Relaxed structures from a DFT study of Nb on Al's site at the coherent twin boundary on (111) in Al (Fm-3m)

They can include metastable forms, forms that only their symmetry keeps from distorting, and reference structures, such as a clean host or a free molecule. Many lattices were held, and may come from another functional. Learned potentials proposed many of the starting structures, and made any amorphous part.

A periodic cell with the fault and a point defect at one site (191 Al and 1 Nb atoms), relaxed in r2SCAN:
192
Lattice="8.4618 -4.8854 0 0 9.7708 0 0 0 36.9409" pbc="T T T"
Al 5.641 -3.257 2.248
Al 0 6.514 2.248
Al 1.408 -0.812 2.256
Al 4.233 -0.812 2.256
Al 7.054 -0.816 2.254
Al 0.001 1.626 2.256
Al 2.821 1.628 2.278
Al 5.64 1.626 2.256
Al 1.413 4.072 2.256
Al 4.228 4.072 2.256
Al 7.049 4.07 2.254
Al 2.821 6.517 2.254
Al 2.821 -1.621 4.553
Al 5.652 -1.633 4.555
Al 1.405 0.811 4.584
Al 4.236 0.811 4.584
Al 7.06 0.807 4.555
Al 0.006 3.253 4.553
Al 2.821 3.263 4.584
Al 5.635 3.253 4.553
Al 8.451 3.253 4.555
Al 1.412 5.711 4.555
Al 4.229 5.711 4.555
Al 7.042 5.693 4.555
Al 5.684 -0.025 6.85
Al 2.821 4.935 6.85
Al 8.419 4.861 6.85
Al 7.074 -2.463 6.863
Al 4.238 -2.413 6.863
Al 2.821 0.008 6.891
Al 1.418 2.439 6.891
Al 4.224 2.439 6.891
Al 7.029 2.422 6.863
Al 0.029 4.877 6.863
Al 5.612 4.877 6.863
Al 1.403 7.358 6.863
Al 5.641 -3.257 9.192
Al 1.397 -0.803 9.192
Al 4.244 -0.803 9.192
Al 7.051 -0.814 9.192
Al 0.004 1.612 9.192
Nb 2.821 1.628 9.192
Al 5.637 1.612 9.192
Al 1.427 4.076 9.192
Al 4.214 4.076 9.192
Al 7.052 4.071 9.192
Al 0 6.514 9.192
Al 2.821 6.514 9.192
Al 7.074 -2.463 11.52
Al 4.238 -2.413 11.52
Al 2.821 0.008 11.493
Al 5.684 -0.025 11.534
Al 1.418 2.439 11.493
Al 4.224 2.439 11.493
Al 7.029 2.422 11.52
Al 0.029 4.877 11.52
Al 2.821 4.935 11.534
Al 5.612 4.877 11.52
Al 8.419 4.861 11.534
Al 1.403 7.358 11.52
Al 2.821 -1.621 13.831
Al 5.652 -1.633 13.829
Al 1.405 0.811 13.799
Al 4.236 0.811 13.799
Al 7.06 0.807 13.829
Al 0.006 3.253 13.831
Al 2.821 3.263 13.799
Al 5.635 3.253 13.831
Al 8.451 3.253 13.829
Al 1.412 5.711 13.829
Al 4.229 5.711 13.829
Al 7.042 5.693 13.829
Al 5.641 -3.257 16.135
Al 1.408 -0.812 16.127
Al 4.233 -0.812 16.127
Al 7.054 -0.816 16.129
Al 0.001 1.626 16.127
Al 2.821 1.628 16.106
Al 5.64 1.626 16.127
Al 1.413 4.072 16.127
Al 4.228 4.072 16.127
Al 7.049 4.07 16.129
Al 0 6.514 16.135
Al 2.821 6.517 16.129
Al 4.232 -2.443 18.435
Al 7.051 -2.443 18.435
Al -0.001 0 18.437
Al 2.821 0 18.431
Al 5.642 0 18.437
Al 1.41 2.443 18.431
Al 4.231 2.443 18.431
Al 7.052 2.442 18.435
Al 0 4.886 18.435
Al 2.821 4.886 18.437
Al 5.641 4.886 18.435
Al 1.41 7.328 18.435
Al 7.051 -4.071 20.735
Al 2.821 -1.629 20.733
Al 5.641 -1.629 20.735
Al 1.41 0.814 20.737
Al 4.232 0.814 20.737
Al 7.052 0.814 20.735
Al -0.001 3.257 20.733
Al 2.821 3.258 20.737
Al 5.642 3.257 20.733
Al 1.41 5.7 20.735
Al 4.231 5.7 20.735
Al 0 8.142 20.735
Al 5.641 -3.257 23.042
Al 8.46 -3.256 23.041
Al 4.231 -0.816 23.041
Al 7.052 -0.814 23.041
Al 2.821 1.628 23.042
Al 5.643 1.629 23.041
Al 1.409 4.072 23.041
Al 4.232 4.072 23.041
Al 7.051 4.071 23.041
Al 0 6.514 23.042
Al 2.821 6.514 23.041
Al 1.41 8.955 23.041
Al 4.231 -2.443 25.341
Al 7.051 -2.443 25.341
Al 2.821 -0.001 25.342
Al 5.642 -0.001 25.34
Al 1.409 2.443 25.342
Al 4.232 2.443 25.342
Al 7.052 2.443 25.341
Al 0 4.886 25.341
Al 2.821 4.887 25.34
Al 5.642 4.886 25.341
Al 8.461 4.885 25.34
Al 1.41 7.328 25.341
Al 7.051 -4.071 27.662
Al 5.641 -1.629 27.662
Al 8.46 -1.627 27.662
Al 1.409 0.814 27.662
Al 4.232 0.814 27.662
Al 7.052 0.815 27.662
Al 2.821 3.258 27.662
Al 5.643 3.258 27.662
Al 1.41 5.7 27.662
Al 4.232 5.7 27.662
Al 0 8.141 27.662
Al 2.821 8.14 27.662
Al 4.231 -2.443 29.983
Al 7.051 -2.443 29.983
Al 2.821 -0.001 29.983
Al 5.642 -0.001 29.984
Al 1.409 2.443 29.983
Al 4.232 2.443 29.983
Al 7.052 2.443 29.983
Al 0 4.886 29.983
Al 2.821 4.887 29.984
Al 5.642 4.886 29.983
Al 8.461 4.885 29.984
Al 1.41 7.328 29.983
Al 5.641 -3.257 32.282
Al 8.46 -3.256 32.284
Al 4.231 -0.816 32.284
Al 7.052 -0.814 32.283
Al 2.821 1.628 32.282
Al 5.643 1.629 32.284
Al 1.409 4.072 32.284
Al 4.232 4.072 32.284
Al 7.051 4.071 32.283
Al 0 6.514 32.282
Al 2.821 6.514 32.283
Al 1.41 8.955 32.284
Al 7.051 -4.071 34.59
Al 2.821 -1.629 34.591
Al 5.641 -1.629 34.59
Al 1.41 0.814 34.587
Al 4.232 0.814 34.587
Al 7.052 0.814 34.59
Al -0.001 3.257 34.591
Al 2.821 3.258 34.587
Al 5.642 3.257 34.591
Al 1.41 5.7 34.59
Al 4.231 5.7 34.59
Al 0 8.142 34.59
Al 4.232 -2.443 36.889
Al 7.051 -2.443 36.889
Al -0.001 0 36.887
Al 2.821 0 36.893
Al 5.642 0 36.887
Al 1.41 2.443 36.893
Al 4.231 2.443 36.893
Al 7.052 2.442 36.889
Al 0 4.886 36.889
Al 2.821 4.886 36.887
Al 5.641 4.886 36.889
Al 1.41 7.328 36.889

A periodic cell with the fault and a point defect at one site (191 Al and 1 Nb atoms), relaxed in r2SCAN:
192
Lattice="8.4618 -4.8854 0 0 9.7708 0 0 0 36.9409" pbc="T T T"
Al 5.652 -3.263 2.252
Al 1.412 -0.815 2.289
Al 4.239 -0.823 2.252
Al 7.055 -0.803 2.252
Al 0 1.631 2.289
Al 2.81 1.622 2.252
Al 5.63 1.626 2.252
Al 1.407 4.082 2.252
Al 4.223 4.063 2.252
Al 7.05 4.07 2.289
Al 0 6.526 2.252
Al 2.832 6.511 2.252
Al 7.068 -4.081 4.602
Al 2.857 -1.649 4.554
Al 5.669 -1.641 4.562
Al 1.393 0.804 4.602
Al 4.206 0.797 4.562
Al 7.049 0.844 4.562
Al 2.793 3.245 4.562
Al 5.605 3.236 4.554
Al 0 3.299 4.554
Al 1.413 5.73 4.562
Al 4.255 5.682 4.562
Al 0 8.162 4.602
Al 4.235 -2.445 6.86
Al 7.059 -2.443 6.872
Al 2.816 -0.007 6.872
Al 5.641 0 6.865
Al 1.402 2.442 6.872
Al 4.227 2.441 6.86
Al 7.048 2.45 6.872
Al 0 4.89 6.86
Al 2.821 4.885 6.865
Al 5.646 4.879 6.872
Al 1.414 7.335 6.872
Nb 0 0 6.957
Al 5.598 -3.232 9.201
Al 1.42 -0.82 9.218
Al 4.219 -0.801 9.189
Al 7.046 -0.831 9.189
Al 0 1.639 9.218
Al 5.659 1.633 9.189
Al 2.864 1.653 9.201
Al 1.415 4.054 9.189
Al 4.243 4.084 9.189
Al 7.042 4.066 9.218
Al 0 6.464 9.201
Al 2.803 6.518 9.189
Al 4.226 -2.44 11.516
Al 7.044 -2.445 11.51
Al 0 0 11.533
Al 2.822 0.007 11.51
Al 5.641 0 11.509
Al 1.417 2.441 11.51
Al 4.236 2.446 11.516
Al 7.057 2.438 11.51
Al 0 4.879 11.516
Al 2.821 4.885 11.509
Al 5.64 4.893 11.51
Al 1.405 7.323 11.51
Al 7.044 -4.067 13.812
Al 2.82 -1.628 13.818
Al 5.636 -1.625 13.821
Al 1.418 0.819 13.812
Al 4.237 0.816 13.821
Al 7.05 0.808 13.821
Al 0 3.256 13.818
Al 2.825 3.261 13.821
Al 5.642 3.258 13.818
Al 1.411 5.694 13.821
Al 4.225 5.702 13.821
Al 0 8.134 13.812
Al 5.643 -3.258 16.125
Al 1.411 -0.815 16.118
Al 4.229 -0.816 16.126
Al 7.054 -0.815 16.126
Al 0 1.629 16.118
Al 2.819 1.628 16.125
Al 5.64 1.631 16.126
Al 1.408 4.071 16.126
Al 4.232 4.069 16.126
Al 7.051 4.071 16.118
Al 0 6.516 16.125
Al 2.821 6.516 16.126
Al 4.232 -2.443 18.427
Al 7.051 -2.44 18.428
Al 0 0 18.431
Al 2.823 -0.001 18.428
Al 5.641 0 18.429
Al 1.411 2.446 18.428
Al 4.23 2.442 18.427
Al 7.049 2.441 18.428
Al 0 4.886 18.427
Al 2.821 4.885 18.429
Al 5.638 4.884 18.428
Al 1.412 7.326 18.428
Al 7.05 -4.07 20.732
Al 2.822 -1.629 20.73
Al 5.641 -1.628 20.73
Al 1.412 0.815 20.732
Al 4.231 0.814 20.73
Al 7.051 0.814 20.73
Al 0 3.259 20.73
Al 2.821 3.257 20.73
Al 5.639 3.256 20.73
Al 1.41 5.7 20.73
Al 4.231 5.7 20.73
Al 0 8.141 20.732
Al 5.64 -3.256 23.038
Al 1.411 -0.815 23.036
Al 4.231 -0.814 23.037
Al 7.051 -0.814 23.037
Al 0 1.629 23.036
Al 2.821 1.629 23.038
Al 5.641 1.628 23.037
Al 1.41 4.071 23.037
Al 4.231 4.071 23.037
Al 7.051 4.071 23.036
Al 0 6.513 23.038
Al 2.821 6.514 23.037
Al 4.23 -2.442 25.339
Al 7.051 -2.443 25.338
Al 0 0 25.337
Al 2.821 0.001 25.338
Al 5.641 0 25.339
Al 1.411 2.443 25.338
Al 4.232 2.443 25.339
Al 7.052 2.442 25.338
Al 0 4.885 25.339
Al 2.821 4.885 25.339
Al 5.641 4.886 25.338
Al 1.41 7.327 25.338
Al 7.05 -4.07 27.659
Al 2.822 -1.629 27.66
Al 5.641 -1.629 27.66
Al 1.412 0.815 27.659
Al 4.231 0.814 27.66
Al 7.052 0.814 27.66
Al 0 3.258 27.66
Al 2.821 3.257 27.66
Al 5.64 3.256 27.66
Al 1.41 5.699 27.66
Al 4.231 5.7 27.66
Al 0 8.141 27.659
Al 4.231 -2.443 29.982
Al 7.05 -2.442 29.982
Al 0 0 29.981
Al 2.822 0 29.982
Al 5.641 0 29.981
Al 1.411 2.444 29.982
Al 4.23 2.442 29.982
Al 7.051 2.441 29.982
Al 0 4.886 29.982
Al 2.821 4.885 29.981
Al 5.64 4.886 29.982
Al 1.411 7.327 29.982
Al 5.641 -3.257 32.285
Al 1.411 -0.815 32.282
Al 4.231 -0.814 32.283
Al 7.051 -0.814 32.283
Al 0 1.629 32.282
Al 2.821 1.629 32.285
Al 5.641 1.628 32.283
Al 1.41 4.071 32.283
Al 4.231 4.071 32.283
Al 7.051 4.071 32.282
Al 0 6.514 32.285
Al 2.821 6.514 32.283
Al 7.052 -4.072 34.591
Al 2.822 -1.629 34.588
Al 5.642 -1.628 34.588
Al 1.409 0.814 34.591
Al 4.231 0.813 34.588
Al 7.051 0.815 34.588
Al 0 3.259 34.588
Al 2.82 3.257 34.588
Al 5.64 3.256 34.588
Al 1.411 5.7 34.588
Al 4.231 5.699 34.588
Al 0 8.143 34.591
Al 4.234 -2.445 36.892
Al 7.055 -2.442 36.894
Al 0 0 36.916
Al 2.82 -0.003 36.894
Al 5.641 0 36.885
Al 1.407 2.444 36.894
Al 4.228 2.441 36.892
Al 7.049 2.445 36.894
Al 0 4.889 36.892
Al 2.821 4.885 36.885
Al 5.642 4.882 36.894
Al 1.413 7.33 36.894

A periodic cell with the fault and a point defect at one site (191 Al and 1 Nb atoms), relaxed in r2SCAN:
192
Lattice="8.4618 -4.8854 0 0 9.7708 0 0 0 36.9409" pbc="T T T"
Al 4.269 -0.837 2.243
Al 7.013 4.049 2.243
Al 1.41 4.116 2.243
Al 1.41 -0.805 2.266
Al 7.079 -0.823 2.252
Al 0.008 1.624 2.266
Al 2.813 1.624 2.266
Al 5.62 1.609 2.252
Al 8.456 1.657 2.252
Al 4.204 4.062 2.252
Al 2.826 6.542 2.252
Al 5.663 6.495 2.252
Nb 1.41 0.814 4.55
Al 7.061 -4.071 4.567
Al 2.816 -1.62 4.567
Al 5.64 -1.627 4.569
Al 4.221 0.814 4.567
Al 7.051 0.814 4.569
Al 0.005 3.249 4.567
Al 2.816 3.249 4.567
Al 5.643 3.258 4.569
Al 1.41 5.698 4.569
Al 4.231 5.7 4.569
Al 0.005 8.151 4.567
Al 7.015 -2.422 6.888
Al 0.012 0.007 6.859
Al 2.809 0.007 6.859
Al 5.619 0.021 6.881
Al 8.455 -0.03 6.881
Al 1.41 2.429 6.859
Al 4.267 2.464 6.888
Al 7.081 2.452 6.881
Al 2.828 4.855 6.881
Al 5.664 4.906 6.881
Al 1.41 7.286 6.888
Al 4.201 7.337 6.881
Al 8.454 -3.253 9.176
Al 4.221 -0.808 9.208
Al 7.043 -0.807 9.208
Al 2.828 1.633 9.176
Al 5.652 1.632 9.208
Al 8.46 1.617 9.208
Al 1.41 4.06 9.208
Al 4.24 4.079 9.208
Al 7.061 4.077 9.208
Al 2.823 6.503 9.208
Al 5.63 6.518 9.208
Al 1.41 8.948 9.176
Al 4.232 -2.441 11.527
Al 7.053 -2.444 11.527
Al 0.003 0.002 11.509
Al 2.818 0.002 11.509
Al 5.64 -0.001 11.527
Al 1.41 2.439 11.509
Al 4.229 2.442 11.527
Al 7.051 2.444 11.527
Al 0.002 4.885 11.527
Al 2.819 4.885 11.527
Al 5.642 4.884 11.527
Al 1.41 7.33 11.527
Al 2.822 -1.628 13.823
Al 5.643 -1.63 13.824
Al 1.41 0.814 13.82
Al 4.231 0.812 13.823
Al 7.051 0.814 13.826
Al 0.002 3.258 13.823
Al 2.819 3.258 13.823
Al 5.639 3.256 13.824
Al 8.46 3.258 13.823
Al 1.41 5.702 13.824
Al 4.231 5.7 13.826
Al 7.051 5.698 13.823
Al 1.41 -0.813 16.129
Al 4.234 -0.816 16.13
Al 7.053 -0.814 16.129
Al 0.001 1.628 16.129
Al 2.82 1.628 16.129
Al 5.641 1.627 16.129
Al 8.461 1.63 16.129
Al 1.41 4.074 16.13
Al 4.229 4.072 16.129
Al 7.049 4.07 16.13
Al 2.822 6.515 16.129
Al 5.642 6.512 16.129
Al 4.232 -2.443 18.433
Al 7.052 -2.443 18.431
Al 2.822 -0.001 18.431
Al 5.642 -0.001 18.433
Al 1.41 2.444 18.431
Al 4.231 2.443 18.431
Al 7.051 2.443 18.433
Al 0 4.886 18.433
Al 2.82 4.886 18.433
Al 5.641 4.885 18.433
Al 8.46 4.885 18.431
Al 1.41 7.328 18.431
Al 7.051 -4.07 20.735
Al 5.641 -1.628 20.735
Al 8.461 -1.629 20.735
Al 1.41 0.814 20.734
Al 4.231 0.815 20.735
Al 7.051 0.814 20.735
Al 2.822 3.256 20.735
Al 5.642 3.257 20.735
Al 1.41 5.699 20.735
Al 4.231 5.7 20.735
Al 0.001 8.142 20.735
Al 2.82 8.142 20.735
Al 5.642 -3.258 23.039
Al 1.41 -0.813 23.04
Al 4.232 -0.815 23.038
Al 7.053 -0.815 23.039
Al 0.001 1.628 23.04
Al 2.82 1.628 23.04
Al 5.64 1.628 23.039
Al 1.41 4.073 23.038
Al 4.23 4.071 23.039
Al 7.05 4.07 23.038
Al 0 6.515 23.039
Al 2.821 6.515 23.039
Al 4.231 -2.443 25.338
Al 7.052 -2.443 25.338
Al 2.822 -0.001 25.34
Al 5.642 0 25.338
Al 1.41 2.444 25.34
Al 4.231 2.443 25.338
Al 7.051 2.442 25.338
Al 0 4.886 25.338
Al 2.82 4.886 25.338
Al 5.641 4.885 25.338
Al 8.461 4.885 25.34
Al 1.41 7.328 25.338
Al 5.642 -1.629 27.658
Al 8.461 -1.627 27.659
Al 1.41 0.814 27.659
Al 4.233 0.814 27.659
Al 7.051 0.814 27.657
Al 2.822 3.259 27.659
Al 5.64 3.256 27.658
Al 8.461 3.255 27.659
Al 1.41 5.701 27.658
Al 4.231 5.7 27.657
Al 7.05 5.7 27.659
Al 2.821 8.141 27.659
Al 4.231 -2.443 29.978
Al 7.05 -2.442 29.98
Al 2.822 -0.001 29.977
Al 5.642 0 29.978
Al 1.41 2.444 29.977
Al 4.232 2.443 29.98
Al 7.051 2.442 29.978
Al 0 4.886 29.978
Al 2.821 4.886 29.978
Al 5.641 4.885 29.978
Al 8.461 4.885 29.977
Al 1.41 7.327 29.98
Al 1.41 -0.814 32.28
Al 4.232 -0.815 32.275
Al 7.052 -0.813 32.275
Al 0 1.628 32.28
Al 2.82 1.628 32.28
Al 5.641 1.627 32.275
Al 8.461 1.629 32.275
Al 1.41 4.073 32.275
Al 4.23 4.072 32.275
Al 7.05 4.07 32.275
Al 2.822 6.514 32.275
Al 5.641 6.513 32.275
Al 2.823 -1.627 34.585
Al 5.644 -1.63 34.582
Al 1.41 0.814 34.604
Al 4.231 0.812 34.585
Al 7.051 0.814 34.577
Al 0.002 3.258 34.585
Al 2.818 3.258 34.585
Al 5.638 3.255 34.582
Al 8.46 3.258 34.585
Al 1.41 5.703 34.582
Al 4.231 5.7 34.577
Al 7.052 5.697 34.585
Al 4.244 -2.448 36.881
Al 7.059 -2.447 36.878
Al 2.829 -0.005 36.906
Al 5.652 -0.009 36.881
Al 4.224 2.439 36.878
Al 7.038 2.438 36.881
Al 1.41 2.452 36.906
Al 0.002 4.899 36.881
Al 2.818 4.899 36.881
Al 5.63 4.876 36.881
Al 8.454 4.881 36.906
Al 1.41 7.336 36.878

A periodic cell with the fault and a point defect at one site (191 Al and 1 Nb atoms), relaxed in r2SCAN:
192
Lattice="8.4618 -4.8854 0 0 9.7708 0 0 0 36.9409" pbc="T T T"
Al 5.641 -3.257 2.261
Al 1.415 -0.807 2.261
Al 4.227 -0.807 2.261
Al 7.053 -0.815 2.261
Al 0.008 1.629 2.261
Nb 2.821 1.628 2.258
Al 5.633 1.629 2.261
Al 1.414 4.064 2.261
Al 4.227 4.064 2.261
Al 7.05 4.07 2.261
Al 0 6.514 2.261
Al 2.821 6.515 2.261
Al 7.073 -4.051 4.576
Al 5.613 -1.62 4.576
Al 8.424 -1.607 4.585
Al 1.42 0.82 4.559
Al 4.221 0.82 4.559
Al 7.03 0.834 4.576
Al 2.821 3.246 4.559
Al 5.679 3.279 4.585
Al 1.404 5.671 4.576
Al 4.238 5.671 4.576
Al 2.821 8.099 4.585
Al 0.028 8.151 4.576
Al 7.042 -2.433 6.886
Al 0.009 0.005 6.887
Al 2.821 -0.009 6.857
Al 5.632 0.005 6.887
Al 8.448 0.004 6.886
Al 1.403 2.447 6.857
Al 4.239 2.447 6.857
Al 7.061 2.452 6.886
Al 2.821 4.875 6.887
Al 5.654 4.889 6.886
Al 1.414 7.315 6.886
Al 4.228 7.315 6.886
Al 5.641 -3.257 9.208
Al 1.412 -0.816 9.201
Al 4.229 -0.816 9.201
Al 7.051 -0.814 9.203
Al 0 1.631 9.201
Al 2.821 1.628 9.18
Al 5.642 1.631 9.201
Al 1.408 4.07 9.201
Al 4.233 4.07 9.201
Al 7.052 4.071 9.203
Al 0 6.514 9.208
Al 2.821 6.513 9.203
Al 4.231 -2.443 11.526
Al 7.051 -2.442 11.526
Al 0 0 11.524
Al 2.821 0 11.521
Al 5.641 0 11.524
Al 1.41 2.443 11.521
Al 4.231 2.443 11.521
Al 7.052 2.443 11.526
Al 0 4.886 11.526
Al 2.821 4.885 11.524
Al 5.642 4.886 11.526
Al 1.41 7.328 11.526
Al 7.052 -4.071 13.823
Al 2.821 -1.629 13.822
Al 5.641 -1.628 13.823
Al 1.41 0.814 13.821
Al 4.231 0.814 13.821
Al 7.051 0.814 13.823
Al 0 3.257 13.822
Al 2.821 3.258 13.821
Al 5.642 3.257 13.822
Al 1.41 5.699 13.823
Al 4.231 5.699 13.823
Al 0 8.143 13.823
Al 5.641 -3.257 16.129
Al 8.46 -3.256 16.127
Al 4.231 -0.816 16.127
Al 7.051 -0.814 16.128
Al 2.821 1.628 16.127
Al 5.643 1.629 16.127
Al 1.409 4.072 16.127
Al 4.232 4.072 16.127
Al 7.052 4.071 16.128
Al 0 6.514 16.129
Al 2.821 6.513 16.128
Al 1.41 8.955 16.127
Al 4.23 -2.442 18.43
Al 7.052 -2.443 18.43
Al -0.001 0 18.43
Al 2.821 -0.001 18.429
Al 5.642 0 18.43
Al 1.41 2.443 18.429
Al 4.232 2.443 18.429
Al 7.051 2.443 18.43
Al 0 4.885 18.43
Al 2.821 4.886 18.43
Al 5.641 4.885 18.43
Al 1.411 7.329 18.43
Al 7.052 -4.071 20.732
Al 2.821 -1.629 20.733
Al 5.641 -1.628 20.732
Al 1.411 0.815 20.732
Al 4.23 0.815 20.732
Al 7.051 0.815 20.732
Al 0 3.257 20.733
Al 2.821 3.256 20.732
Al 5.642 3.257 20.733
Al 1.41 5.699 20.732
Al 4.231 5.699 20.732
Al 0.001 8.143 20.732
Al 5.641 -3.257 23.036
Al 1.41 -0.815 23.037
Al 4.231 -0.815 23.037
Al 7.052 -0.814 23.036
Al 0 1.628 23.037
Al 2.821 1.628 23.037
Al 5.642 1.628 23.037
Al 1.41 4.072 23.037
Al 4.231 4.072 23.037
Al 7.051 4.071 23.036
Al 0 6.514 23.036
Al 2.821 6.514 23.036
Al 4.231 -2.443 25.336
Al 7.052 -2.442 25.336
Al 2.821 -0.001 25.336
Al 5.642 -0.001 25.338
Al 1.409 2.443 25.336
Al 4.232 2.443 25.336
Al 7.051 2.443 25.336
Al 0 4.885 25.336
Al 2.821 4.887 25.338
Al 5.641 4.885 25.336
Al 8.461 4.885 25.338
Al 1.411 7.328 25.336
Al 7.052 -4.071 27.656
Al 5.641 -1.629 27.656
Al 8.461 -1.628 27.658
Al 1.411 0.815 27.656
Al 4.23 0.815 27.656
Al 7.051 0.815 27.656
Al 2.821 3.256 27.656
Al 5.642 3.257 27.658
Al 1.41 5.699 27.656
Al 4.231 5.699 27.656
Al 0.001 8.142 27.656
Al 2.821 8.141 27.658
Al 4.232 -2.442 29.973
Al 7.051 -2.444 29.973
Al 2.821 -0.001 29.978
Al 5.642 -0.001 29.973
Al 1.409 2.443 29.978
Al 4.232 2.443 29.978
Al 7.052 2.441 29.973
Al 0.001 4.886 29.973
Al 2.821 4.886 29.973
Al 5.64 4.886 29.973
Al 8.461 4.885 29.973
Al 1.409 7.329 29.973
Al 5.641 -3.257 32.27
Al 1.408 -0.814 32.276
Al 4.233 -0.814 32.276
Al 7.055 -0.816 32.274
Al -0.001 1.626 32.276
Al 2.821 1.628 32.297
Al 5.642 1.626 32.276
Al 1.412 4.073 32.276
Al 4.229 4.073 32.276
Al 7.048 4.069 32.274
Al 0 6.514 32.27
Al 2.821 6.518 32.274
Al 2.821 -1.619 34.574
Al 5.655 -1.633 34.577
Al 1.402 0.81 34.604
Al 4.239 0.81 34.604
Al 7.062 0.804 34.577
Al 0.008 3.252 34.574
Al 2.821 3.266 34.604
Al 5.633 3.252 34.574
Al 8.448 3.252 34.577
Al 1.413 5.714 34.577
Al 4.228 5.714 34.577
Al 7.04 5.69 34.577
Al 7.073 -2.461 36.887
Al 4.236 -2.414 36.887
Al 2.821 0.009 36.903
Al 5.679 -0.022 36.878
Al 1.418 2.438 36.903
Al 4.223 2.438 36.903
Al 7.03 2.424 36.887
Al 0.027 4.876 36.887
Al 2.821 4.929 36.878
Al 5.614 4.876 36.887
Al 8.424 4.863 36.878
Al 1.405 7.356 36.887
